Relaxed surfaces of Sr6CsNaNb16O32 (Pm)

Miller indices refer to the conventional cell with roughly a = 5.1 Å, b = 5.9 Å, c = 25.8 Å, beta = 94.2°. A slab's termination, or an adsorbate's site, needn't be the most stable one. Unless it was free, the lattice is the bulk crystal's, which may come from another functional.

A (12-2) slab (5 Cs, 5 Na, 80 Nb, 160 O and 30 Sr atoms), relaxed in r2SCAN with the first 111 atoms held:
280
Lattice="11.7884 0 0 5.108 25.8374 0 0 0 29.9035" pbc="T T F"
Na 6.427 0.501 12.611
O 2.197 4.936 12.729
O 5.116 4.863 12.717
O 8.057 4.927 12.672
O 11.016 4.906 12.708
Nb 5.882 23.244 12.937
Nb 8.848 23.213 12.935
Nb 11.775 23.2 12.944
Nb 14.739 23.212 12.929
O 2.164 2.364 13.07
O 5.139 2.375 13.08
O 8.082 2.37 13.11
O 11.001 2.416 13.092
Nb 4.304 16.912 13.086
Nb 7.265 16.935 13.082
Nb 10.204 16.913 13.097
Nb 13.152 16.89 13.093
Sr 3.84 6.877 13.159
Sr 13.84 13.285 13.235
Sr 5.694 20.09 13.522
Nb 2.254 10.021 13.609
Nb 5.221 10.065 13.597
Nb 8.161 10.088 13.592
Nb 11.11 10.063 13.589
O 7.368 24.607 13.604
O 10.322 24.559 13.587
O 13.245 24.602 13.574
O 16.197 24.594 13.593
Nb 3.657 3.708 13.743
Nb 6.584 3.749 13.742
Nb 9.547 3.806 13.731
Nb 12.484 3.751 13.751
O 7.343 22.038 13.961
O 13.258 22.044 13.997
O 4.417 22.099 13.964
O 10.322 22.065 13.963
Sr 9.652 0.65 14.145
Sr 7.979 6.932 14.174
O 6.718 11.38 14.239
O 3.684 11.455 14.213
O 12.59 11.453 14.241
O 9.634 11.469 14.308
O 13.146 18.469 14.549
O 6.692 8.93 14.623
O 9.618 8.878 14.616
O 12.575 8.919 14.632
Cs 5.563 13.707 14.562
O 10.202 18.401 14.586
O 4.3 18.45 14.583
O 7.276 18.475 14.59
O 3.747 8.884 14.657
O 13.162 15.931 14.936
O 7.28 15.934 14.957
O 10.208 15.879 14.963
O 4.272 15.993 14.97
Sr 8.928 20.424 15.024
Na 2.004 0.881 15.134
O 12.482 5.244 15.24
O 3.635 5.308 15.195
O 6.593 5.287 15.231
O 9.563 5.317 15.252
Nb 7.353 23.58 15.467
Nb 10.316 23.593 15.451
Nb 13.247 23.624 15.46
Nb 16.214 23.593 15.457
O 9.53 2.745 15.592
O 0.716 2.755 15.602
O 3.659 2.751 15.633
O 6.578 2.796 15.615
Nb 5.782 17.294 15.619
Nb 8.729 17.271 15.615
Nb 11.67 17.292 15.609
Nb 14.631 17.316 15.604
Sr 11.205 7.257 15.681
Sr 9.417 13.665 15.758
Sr 13.06 20.471 16.045
Nb 6.687 10.444 16.111
Nb 9.62 10.402 16.132
Nb 12.587 10.445 16.12
Nb 3.739 10.468 16.114
O 5.899 24.94 16.11
O 8.822 24.983 16.097
O 11.774 24.975 16.115
O 14.734 24.987 16.127
Nb 2.162 4.13 16.265
Nb 8.061 4.131 16.274
Nb 11.023 4.089 16.266
Nb 5.124 4.187 16.253
O 5.899 22.445 16.486
O 8.836 22.424 16.52
O 14.709 22.419 16.483
O 11.783 22.48 16.487
Sr 5.229 1.031 16.668
Sr 3.556 7.313 16.697
O 11.05 11.835 16.736
O 5.211 11.85 16.831
O 8.167 11.833 16.763
O 14.084 11.761 16.761
O 2.269 9.311 17.146
O 5.195 9.258 17.139
Cs 12.929 14.088 17.084
O 5.779 18.781 17.108
O 8.724 18.85 17.072
O 11.666 18.831 17.106
O 14.642 18.856 17.113
O 8.153 9.299 17.154
O 11.113 9.264 17.179
O 5.785 16.26 17.485
O 8.74 16.312 17.459
O 14.646 16.315 17.48
O 11.638 16.373 17.492
Cs 2.954 13.62 7.931
Nb 2.297 9.539 8.631
Nb 11.121 9.511 8.628
Nb 5.248 9.566 8.612
Nb 8.185 9.559 8.639
O 12.615 10.912 9.144
O 3.783 10.901 9.206
O 9.701 10.902 9.219
Sr 4.976 6.153 9.334
O 6.694 10.893 9.268
O 6.69 8.219 9.398
O 3.773 8.316 9.418
O 9.649 8.31 9.467
O 12.612 8.348 9.504
O 13.179 17.289 9.648
O 4.315 17.43 9.657
O 10.209 17.477 9.67
O 7.196 17.557 9.676
Sr 11.418 12.961 9.811
Sr 5.654 19.368 9.84
O 13.087 14.821 10.144
O 4.361 14.913 10.08
O 7.262 15.025 10.103
O 10.2 15.016 10.083
O 9.524 4.471 10.337
O 12.471 4.472 10.302
O 3.659 4.612 10.35
O 6.585 4.638 10.315
Na 10.867 0.282 10.547
Sr 5.957 13.045 10.455
Nb 8.695 16.429 10.522
Nb 11.694 16.351 10.546
Nb 7.373 22.799 10.484
Nb 16.202 22.812 10.497
Nb 10.316 22.925 10.494
Nb 13.262 22.902 10.49
Sr 8.335 6.474 10.556
Nb 14.628 16.317 10.57
Nb 5.779 16.36 10.578
O 3.613 2.134 10.67
O 6.573 2.116 10.715
O 0.716 1.996 10.754
O 9.56 2.031 10.752
Sr 10.112 19.522 10.796
O 5.887 24.224 10.946
O 8.812 24.209 11.028
O 14.768 24.201 11.023
Nb 6.682 9.7 11.089
Nb 3.745 9.785 11.07
Nb 9.654 9.766 11.072
Nb 12.611 9.807 11.074
O 11.792 24.219 11.095
Nb 8.087 3.299 11.191
Nb 2.163 3.44 11.186
Nb 5.112 3.368 11.204
Nb 11.015 3.356 11.196
O 11.773 21.621 11.3
O 8.856 21.672 11.335
O 14.741 21.661 11.349
Sr 12.405 6.542 11.394
O 5.878 21.603 11.46
Sr 2.358 0.34 11.637
O 8.107 11.04 11.718
O 11.15 11.143 11.713
O 2.274 11.137 11.806
O 5.24 11.094 11.762
O 2.265 8.545 12.03
O 5.2 8.562 12.043
O 11.136 8.615 12.024
O 14.612 17.941 12.002
O 8.743 18.044 12.019
O 11.7 18.035 12.014
O 5.755 18.053 11.998
O 8.181 8.528 12.078
Cs 9.443 13.289 12.332
O 8.695 15.66 12.443
Sr 13.351 19.971 12.433
O 5.8 15.55 12.455
O 11.665 15.517 12.477
O 14.643 15.484 12.499
Na 9.644 1.203 17.391
Sr 4.492 20.808 17.607
O 11 5.687 17.736
O 8.049 5.614 17.795
O 2.169 5.67 17.767
O 5.139 5.689 17.798
Nb 5.895 23.966 17.93
Nb 14.726 23.947 17.996
Nb 8.815 23.986 17.97
Nb 11.787 23.968 17.976
O 5.105 3.128 18.117
Nb 4.311 17.63 18.135
Nb 7.255 17.623 18.093
Nb 10.206 17.674 18.116
Nb 13.155 17.658 18.119
O 8.098 3.078 18.162
O 11.031 3.126 18.171
O 2.15 3.178 18.154
Sr 6.777 7.736 18.459
Nb 2.265 10.857 18.638
Nb 5.199 10.871 18.671
Nb 8.156 10.937 18.666
Nb 11.116 10.928 18.653
Sr 5.066 14.181 18.714
Sr 8.624 20.873 18.693
O 7.323 25.285 18.662
O 10.3 25.331 18.652
O 13.284 25.329 18.679
O 16.211 25.332 18.659
Nb 3.641 4.509 18.784
Nb 6.59 4.453 18.778
Nb 9.539 4.508 18.778
Nb 12.49 4.573 18.761
O 7.319 22.842 18.94
O 10.301 22.772 18.958
O 13.249 22.795 18.97
O 16.221 22.814 19.014
O 3.746 12.207 19.14
O 9.639 12.23 19.068
O 6.634 12.299 19.13
Sr 10.859 7.799 19.238
O 12.596 12.095 19.204
Sr 0.876 1.363 19.356
O 12.586 9.59 19.544
O 9.639 9.803 19.514
O 3.727 9.717 19.554
O 6.702 9.834 19.55
O 7.225 19.149 19.745
O 4.322 19.17 19.693
O 13.183 19.126 19.844
O 10.224 19.204 19.795
O 4.354 16.55 20.013
O 7.27 16.58 19.998
O 10.186 16.621 20.005
O 13.159 16.595 19.952
Sr 11.867 21.211 20.107
Sr 8.166 1.515 20.276
O 6.583 5.996 20.289
O 9.53 6.048 20.332
Na 4.801 1.51 20.402
O 3.63 6.043 20.369
O 12.509 6.138 20.409
Nb 13.238 24.231 20.539
Nb 10.312 24.264 20.529
O 12.473 3.525 20.633
Sr 2.413 8.182 20.596
Nb 5.827 17.912 20.56
Nb 8.711 17.933 20.579
Nb 11.702 17.858 20.583
Nb 14.61 17.873 20.571
Nb 7.429 24.198 20.591
Nb 16.143 24.335 20.565
O 6.584 3.447 20.726
O 3.65 3.489 20.678
O 9.542 3.515 20.713
Cs 8.926 14.105 20.886
O 5.883 25.528 21.034
O 8.815 25.527 21.041
O 11.766 25.631 21.006
O 14.682 25.573 21.098
Nb 2.17 4.821 21.224
Nb 5.116 4.853 21.209
Nb 8.06 4.885 21.216
Nb 11.011 4.867 21.223
Sr 4.447 21.249 21.331
O 5.812 23.089 21.319
O 8.835 23.061 21.278
O 11.776 23.129 21.383
O 14.753 23.055 21.355

A (111) slab (3 Cs, 3 Na, 48 Nb, 96 O and 18 Sr atoms), relaxed in r2SCAN with the first 68 atoms held:
168
Lattice="7.7952 0 0 -2.8145 26.1867 0 0 0 28.3717" pbc="T T F"
O 5.624 6.777 11.995
Nb 3.93 8.099 11.954
Nb 0.56 21.552 12.046
O 2.227 20.255 12.093
Nb 4.415 1.661 12.229
O 2.75 2.955 12.192
Nb 1.036 15.1 12.341
O -0.652 16.441 12.297
O 5.547 9.329 12.536
O 7.748 0.286 12.558
O 4.374 13.666 12.68
O 2.221 22.715 12.654
Sr 3.777 11.264 12.847
O 2.82 6.606 12.93
Nb 1.154 7.936 12.887
Cs -0.251 11.445 13.041
O -0.55 19.98 13.043
Nb -2.235 21.322 13.001
Nb 1.647 1.412 13.15
O -0.001 2.809 13.161
O 4.37 16.153 13.245
Sr 6.027 4.581 13.292
Nb 6.034 14.865 13.282
O 4.968 0.114 13.539
O 2.832 9.11 13.48
O 1.609 13.51 13.63
O -0.575 22.516 13.583
Sr 1.785 4.589 13.701
O 0.019 6.361 13.847
Nb 6.165 7.745 13.84
Nb 2.791 21.128 13.932
Na -2.418 24.353 13.898
O 4.461 19.801 13.958
Nb 6.648 1.236 14.118
O 4.98 2.575 14.079
Nb 3.256 14.631 14.22
O 1.61 16.011 14.21
Sr -0.151 17.779 14.348
Sr 1.134 24.186 14.269
O 0.061 8.89 14.489
O 4.461 22.262 14.512
O -0.601 26.042 14.471
O -1.226 13.344 14.622
O 5.054 6.197 14.806
Nb 3.387 7.511 14.776
Sr 3.406 17.797 14.754
O 1.644 19.563 14.898
Nb -0.01 20.943 14.892
O 2.174 2.395 15
Nb 3.869 1.084 15.057
O -1.206 15.776 15.145
Nb 0.474 14.439 15.172
O 5.074 8.622 15.328
O 4.404 25.846 15.385
O 3.816 13.09 15.497
O 1.677 22.088 15.487
Nb 0.586 7.253 15.718
O 2.28 5.931 15.759
Nb 5.011 20.706 15.81
O -1.117 19.409 15.857
Nb 1.071 0.814 15.993
O 7.201 2.108 15.956
Nb 5.488 14.254 16.106
O 3.8 15.594 16.061
O 2.203 8.483 16.3
O 1.589 25.626 16.323
O 1.03 12.82 16.445
O -1.123 21.868 16.418
O 0.969 7.702 8.267
Nb -0.428 9.011 8.378
Cs 3.215 12.33 8.456
O 0.83 10.395 8.798
O 3.343 1.005 8.931
O -0.019 14.368 8.947
O 6.142 7.499 9.172
Nb 4.535 8.836 9.272
O 2.64 20.816 9.334
O 3.447 3.751 9.369
Sr 1.505 5.481 9.377
Nb 1.215 22.11 9.39
Nb 4.633 2.217 9.464
Nb 1.286 15.596 9.59
O -0.007 16.979 9.555
O 6.131 10.032 9.809
Sr -0.57 12.252 9.817
O 2.534 23.467 9.848
O 0.551 0.921 9.898
Sr 5.14 5.479 9.994
O 3.358 7.218 10.001
Nb 1.771 8.647 10.043
O 5.044 14.218 9.957
O 0.004 20.63 10.206
Na 0.871 25.234 10.209
Nb -1.612 21.948 10.27
Nb 2.077 2.059 10.395
O 0.645 3.466 10.417
Sr 3.149 18.645 10.417
Nb -1.325 15.45 10.458
O 4.99 16.836 10.519
Sr 4.354 25.063 10.519
O 5.558 0.761 10.649
O 3.407 9.811 10.736
O -0.043 23.133 10.729
O 2.115 14.115 10.756
O 0.64 7.06 11.012
Nb 6.739 8.375 11.04
Sr -1.05 18.599 11.004
O 4.983 20.402 11.076
Nb 3.37 21.812 11.094
O 5.522 3.269 11.203
Nb 7.22 1.973 11.261
O 2.162 16.578 11.285
Nb 3.827 15.253 11.362
O 2.742 0.51 11.636
O 0.654 9.483 11.562
O -0.652 13.936 11.725
O 5.025 22.974 11.711
Nb 5.577 7.065 16.637
Nb 2.205 20.49 16.738
O 3.886 19.162 16.807
Nb 6.095 0.578 16.88
O 4.447 1.998 16.879
O -0.54 5.793 16.904
Cs 4.465 10.556 16.987
Nb 2.68 14.036 17.006
O 1.001 15.341 17.009
Sr 2.656 3.792 17.12
O -0.548 8.262 17.286
O 3.898 21.673 17.316
O -1.181 25.452 17.425
O 4.423 5.519 17.47
Sr 0.88 10.374 17.527
O 6.046 12.695 17.5
Sr 6.16 3.72 17.613
Nb 2.949 7 17.584
Nb -0.586 20.264 17.687
Na 2.013 23.53 17.742
O 1.618 1.781 17.828
Nb 3.285 0.457 17.905
O 1.092 19.009 17.896
Nb -0.106 13.801 17.998
O 6.058 15.217 18.045
Sr -2.237 23.331 17.99
O 4.504 7.994 18.081
Sr 4.275 16.991 18.109
O 1.093 21.443 18.308
O 3.908 25.24 18.34
O 3.23 12.515 18.39
Nb 0.353 6.898 18.507
O -1.734 18.717 18.55
O 1.699 5.56 18.552
Nb 4.564 20.142 18.623
O 6.66 1.593 18.693
Sr 0.094 16.923 18.687
Nb 0.487 0.364 18.756
O 1.633 8.197 18.903
Nb 4.849 13.683 18.874
O 3.233 14.971 18.894
O -1.679 21.261 19.079
O 0.665 12.195 19.19
O 1.237 25.113 19.158
O 3.266 18.7 19.532
Nb 1.99 20.13 19.535
Nb 5.409 0.178 19.607
O 4.057 1.474 19.58
Nb 2.026 13.478 19.705
O 0.596 14.788 19.752
O 3.378 21.255 19.977

A (111) slab (5 Cs, 5 Na, 80 Nb, 160 O and 30 Sr atoms), relaxed in r2SCAN with the first 68 atoms held:
280
Lattice="7.7952 0 0 -2.8145 26.1867 0 0 0 35.8998" pbc="T T F"
Nb 0.586 7.253 15.718
O 2.28 5.931 15.759
Nb 5.011 20.706 15.81
O -1.117 19.409 15.857
Nb 1.071 0.814 15.993
O 7.201 2.108 15.956
Nb 5.488 14.254 16.106
O 3.8 15.594 16.061
O 2.203 8.483 16.3
O 1.589 25.626 16.323
O 1.03 12.82 16.445
O -1.123 21.868 16.418
Sr 0.432 10.417 16.611
O -0.524 5.76 16.694
Nb 5.606 7.089 16.651
Cs 4.201 10.599 16.805
O 3.902 19.134 16.808
Nb 2.216 20.476 16.765
Nb 6.098 0.565 16.914
O 4.45 1.962 16.925
Nb 2.69 14.018 17.046
O 1.026 15.306 17.009
Sr 2.683 3.735 17.056
O -0.512 8.264 17.244
O 3.876 21.67 17.347
O -1.19 25.454 17.303
O 6.06 12.663 17.394
Sr 6.236 3.742 17.465
O 4.47 5.514 17.611
Nb 2.821 6.899 17.604
O 1.117 18.954 17.722
Nb -0.553 20.281 17.696
Na 2.034 23.506 17.662
O 1.636 1.728 17.843
Nb 3.304 0.389 17.882
Nb -0.088 13.784 17.984
O 6.061 15.164 17.974
Sr -2.21 23.339 18.033
Sr 4.3 16.933 18.112
O 3.851 25.196 18.235
O 4.512 8.043 18.253
O 1.117 21.415 18.276
O 3.225 12.497 18.386
Nb 0.043 6.664 18.54
Sr 0.062 16.95 18.518
O 1.71 5.351 18.57
O -1.7 18.717 18.662
Nb 4.442 20.096 18.656
Nb 0.525 0.237 18.821
O 6.625 1.548 18.764
Nb 4.925 13.593 18.936
O 3.246 14.929 18.909
O 1.73 7.775 19.092
O 1.06 24.999 19.149
O 0.472 12.243 19.261
O -1.667 21.241 19.251
O 6.731 5.084 19.523
Nb 5.037 6.406 19.482
O 3.334 18.562 19.621
Nb 1.667 19.859 19.574
O 3.857 1.261 19.72
O 0.456 14.748 19.825
Nb 2.707 26.154 19.757
Nb 2.144 13.407 19.87
O 6.654 7.636 20.064
O -1.755 24.779 20.087
O 5.482 11.973 20.209
O 3.328 21.021 20.182
O 0.99 7.672 8.287
Cs 3.513 12.244 8.329
Nb -0.416 8.977 8.358
O 0.932 10.309 8.753
O 3.324 1.007 8.956
O -0.054 14.161 9.027
O 6.171 7.497 9.188
Nb 4.557 8.839 9.271
O 2.654 20.737 9.347
O 3.427 3.748 9.404
Sr 1.507 5.506 9.437
Nb 1.232 22.04 9.404
Nb 4.614 2.217 9.481
O -0.024 16.795 9.52
Nb 1.264 15.408 9.575
O 6.17 10.047 9.752
O 2.551 23.403 9.849
O 0.533 0.923 9.928
Sr 5.125 5.501 10.028
O 3.369 7.249 10.032
Nb 1.79 8.687 10.038
O 4.996 14.13 9.983
Sr -0.176 12.019 10.099
O 0.02 20.556 10.224
Na 0.844 25.202 10.247
Nb -1.581 21.873 10.259
Nb 2.067 2.061 10.421
O 0.626 3.47 10.443
Sr 3.175 18.565 10.446
Nb -1.332 15.305 10.469
O 4.991 16.722 10.504
O 5.556 0.788 10.647
Sr 4.332 25.047 10.568
O 3.422 9.862 10.7
O -0.021 23.059 10.729
O 2.117 13.915 10.77
O 0.662 7.135 11.027
Nb 6.756 8.411 11.048
Sr -1.025 18.495 10.984
O 5.012 20.333 11.064
Nb 3.386 21.745 11.092
O 5.531 3.284 11.193
O 2.16 16.428 11.189
Nb 7.215 1.98 11.289
Nb 3.829 15.143 11.361
O 0.669 9.641 11.562
O 2.736 0.525 11.657
O 5.05 22.917 11.66
O -0.667 13.827 11.796
O 5.637 6.794 11.994
Nb 3.94 8.152 11.984
O 2.285 20.185 12.082
Nb 0.583 21.482 12.086
O 2.728 2.948 12.207
Nb 4.409 1.684 12.275
O -0.638 16.343 12.267
Nb 1.045 14.977 12.353
O 7.708 0.304 12.544
O 5.565 9.289 12.54
O 2.25 22.67 12.636
Sr 3.106 11.507 12.659
O 4.374 13.605 12.711
O 2.827 6.652 12.907
Nb 1.176 7.998 12.89
O -0.536 19.929 13.048
Nb -2.218 21.28 13.006
Nb 1.627 1.416 13.188
O -0.017 2.815 13.166
O 4.329 16.1 13.177
Sr 6.052 4.588 13.336
Nb 6.025 14.838 13.301
Cs -0.669 11.288 13.356
O 4.956 0.114 13.517
O 2.852 9.163 13.491
O 1.595 13.395 13.627
O -0.548 22.486 13.571
Sr 1.799 4.617 13.688
O 0.037 6.377 13.82
Nb 6.174 7.737 13.851
Nb 2.814 21.094 13.925
O 4.484 19.775 13.959
Na -2.367 24.335 13.982
Nb 6.64 1.241 14.123
O 4.964 2.596 14.088
Nb 3.253 14.599 14.221
O 1.616 15.978 14.155
Sr 1.169 24.173 14.291
Sr -0.132 17.76 14.362
O 0.068 8.891 14.508
O 4.479 22.254 14.48
O -0.606 26.026 14.464
O -1.226 13.364 14.649
O 5.05 6.194 14.797
Nb 3.388 7.528 14.782
Sr 3.435 17.768 14.753
O 1.658 19.536 14.899
Nb 0.002 20.92 14.902
O 2.165 2.408 15.005
Nb 3.858 1.081 15.069
O -1.214 15.793 15.134
Nb 0.474 14.432 15.177
O 5.092 8.63 15.325
O 4.395 25.834 15.375
O 3.815 13.081 15.506
O 1.69 22.078 15.471
Sr 4.908 9.564 20.337
Nb 2.268 6.227 20.396
O 3.937 4.89 20.452
Nb -1.122 19.639 20.509
O 0.562 18.283 20.569
O 1.109 1.138 20.681
Nb -0.064 25.92 20.674
Sr 7.134 2.881 20.79
Cs 0.935 9.697 20.801
Nb -0.657 13.18 20.81
O 5.48 14.48 20.767
O 3.941 7.419 20.996
O 0.538 20.843 21.107
O 3.261 24.611 21.089
Sr 2.91 2.885 21.229
O 2.712 11.839 21.197
Nb -0.508 6.045 21.342
O 1.136 4.647 21.422
Nb 3.903 19.445 21.443
Na -1.334 22.695 21.361
O 5.574 18.105 21.467
O 6.079 0.908 21.596
Nb 4.942 25.76 21.637
O 2.712 14.35 21.738
Nb 4.357 12.967 21.752
Sr 0.95 16.094 21.85
Sr 2.241 22.52 21.776
O 1.18 7.15 21.964
O 5.574 20.604 22.025
O 0.496 24.375 22.037
O -0.147 11.69 22.21
Sr 4.513 16.113 22.239
O 6.185 4.511 22.337
Nb 4.491 5.83 22.269
Nb 1.108 19.266 22.39
O 3.278 0.75 22.536
O 2.753 17.874 22.456
Nb 2.152 25.621 22.586
Nb 1.561 12.794 22.724
O -0.119 14.133 22.677
O 6.185 6.927 22.83
O 2.791 20.426 23.011
O -2.274 24.18 22.954
O 4.925 11.455 23.089
Nb 1.697 5.648 23.207
O 3.35 4.32 23.326
Nb -1.683 19.035 23.284
O 0.008 17.743 23.384
O 0.492 0.505 23.477
Nb -0.631 25.384 23.509
O 4.901 13.98 23.595
Nb -1.208 12.649 23.658
O 3.39 6.842 23.78
O -0.011 20.211 23.895
O 2.686 24.004 23.895
O 2.105 11.201 24.047
Nb 6.686 5.432 24.13
Nb 3.312 18.846 24.245
O 4.977 17.512 24.334
O 5.547 0.375 24.405
Cs 5.636 8.953 24.438
Nb 4.389 25.145 24.409
O 0.562 4.205 24.575
Nb 3.779 12.42 24.557
O 2.094 13.718 24.56
Sr 3.755 2.182 24.661
O 0.585 6.674 24.821
O 4.994 20.026 24.795
O 5.535 3.895 24.989
O -0.065 23.847 24.983
Sr 7.258 2.087 25.111
Nb 4.08 5.395 25.097
Sr 2.08 8.79 25.121
O -0.656 11.094 25.095
Nb 0.51 18.646 25.175
Na 3.065 21.921 25.279
O 2.726 0.172 25.364
Sr -1.174 21.732 25.361
Nb 1.588 25.039 25.442
O 2.181 17.402 25.527
O 5.658 6.38 25.577
Nb 0.998 12.192 25.563
O -0.646 13.607 25.623
Sr 5.361 15.383 25.643
O 2.187 19.827 25.842
O 4.331 10.885 25.944
O 5.025 23.637 25.902
Nb 1.489 5.345 26.045
O 2.839 4.007 26.106
O -0.626 17.116 26.077
Nb 5.673 18.538 26.122
Sr 1.177 15.301 26.219
O 4.96 26.174 26.227
Nb -1.218 24.949 26.29
O 2.795 6.628 26.4
Nb 5.928 12.074 26.44
O 4.327 13.362 26.447
O -0.574 19.684 26.538
O 2.35 23.52 26.713
O 1.763 10.586 26.764
O 4.394 17.13 27.08
Nb 3.109 18.556 27.07
O 2.357 26.073 27.109
Nb 3.705 24.773 27.15
Nb 3.134 11.868 27.265
O 1.699 13.183 27.304
O 4.502 19.682 27.46
